Relaxed structures from a DFT study of the fcc Cu(111) / MnP-type PdSi(010) junction

They can include metastable forms and reference structures, such as a clean host or a free molecule. Learned potentials proposed many of the starting structures, and made any amorphous part.

One of the parted halves (56 Pd and 56 Si atoms), relaxed in r2SCAN with the first 48 atoms held:
112
Lattice="11.0936 0 0 -5.4018 12.1586 0 0 0 34" pbc="T T F"
Si 0.768 0.417 23.719
Si 6.315 0.417 23.719
Si 3.572 2.552 23.719
Si 9.119 2.552 23.719
Pd 1.77 4.163 23.719
Pd 7.317 4.163 23.719
Pd -0.996 4.886 23.719
Pd 4.551 4.886 23.719
Si 0.841 6.497 23.719
Si 6.388 6.497 23.719
Si -1.902 8.631 23.719
Si 3.645 8.631 23.719
Pd -3.704 10.243 23.719
Pd 1.843 10.243 23.719
Pd -0.923 10.965 23.719
Pd 4.623 10.965 23.719
Pd 4.544 1.12 25.463
Pd 10.091 1.12 25.463
Pd 1.778 1.843 25.463
Pd 7.325 1.843 25.463
Si -0.024 3.454 25.463
Si 5.523 3.454 25.463
Si 2.78 5.589 25.463
Si 8.327 5.589 25.463
Pd -0.93 7.2 25.463
Pd 4.617 7.2 25.463
Pd 1.851 7.922 25.463
Pd 7.398 7.922 25.463
Si 0.049 9.534 25.463
Si 5.595 9.534 25.463
Si -2.694 11.668 25.463
Si 2.853 11.668 25.463
Si 0.768 0.417 27.207
Si 6.315 0.417 27.207
Si 3.572 2.552 27.207
Si 9.119 2.552 27.207
Pd 1.77 4.163 27.207
Pd 7.317 4.163 27.207
Pd -0.996 4.886 27.207
Pd 4.551 4.886 27.207
Si 0.841 6.497 27.207
Si 6.388 6.497 27.207
Si -1.902 8.631 27.207
Si 3.645 8.631 27.207
Pd -3.704 10.243 27.207
Pd 1.843 10.243 27.207
Pd -0.923 10.965 27.207
Pd 4.623 10.965 27.207
Si 0.774 0.31 16.865
Si 6.321 0.308 16.87
Si 3.594 2.66 16.857
Si 9.141 2.659 16.857
Pd 1.743 4.153 16.946
Pd 7.29 4.153 16.946
Pd -1.026 4.898 16.931
Pd 4.522 4.898 16.93
Si 0.846 6.391 16.87
Si 6.394 6.392 16.869
Si -1.881 8.736 16.857
Si 3.667 8.737 16.857
Pd -3.732 10.23 16.949
Pd 1.816 10.23 16.95
Pd -0.953 10.975 16.934
Pd 4.594 10.976 16.932
Pd 4.547 1.139 18.538
Pd 10.094 1.139 18.538
Pd 1.783 1.821 18.534
Pd 7.329 1.821 18.535
Si -0.002 3.445 18.47
Si 5.545 3.445 18.47
Si 2.805 5.598 18.474
Si 8.351 5.598 18.476
Pd -0.928 7.218 18.54
Pd 4.62 7.219 18.539
Pd 1.855 7.9 18.539
Pd 7.401 7.9 18.54
Si 0.071 9.523 18.473
Si 5.617 9.524 18.474
Si -2.67 11.678 18.477
Si 2.879 11.677 18.477
Si 0.774 0.403 20.241
Si 6.321 0.403 20.241
Si 3.578 2.568 20.243
Si 9.124 2.568 20.243
Si 0.846 6.481 20.242
Si 6.393 6.481 20.243
Si -1.897 8.649 20.245
Si 3.65 8.648 20.245
Pd 1.768 4.169 20.268
Pd 7.314 4.169 20.268
Pd -0.997 4.879 20.267
Pd 4.549 4.879 20.267
Pd -3.707 10.25 20.269
Pd 1.84 10.249 20.269
Pd -0.925 10.96 20.267
Pd 4.622 10.96 20.269
Pd 4.562 1.128 21.981
Pd 10.109 1.128 21.982
Pd 1.795 1.835 21.982
Pd 7.342 1.835 21.982
Si -0.018 3.45 21.988
Si 5.529 3.449 21.988
Si 2.783 5.594 21.988
Si 8.33 5.594 21.988
Pd -0.912 7.207 21.981
Pd 4.634 7.207 21.981
Pd 1.867 7.914 21.981
Pd 7.414 7.915 21.982
Si 0.054 9.529 21.988
Si 5.601 9.529 21.989
Si -2.691 11.674 21.989
Si 2.855 11.674 21.988
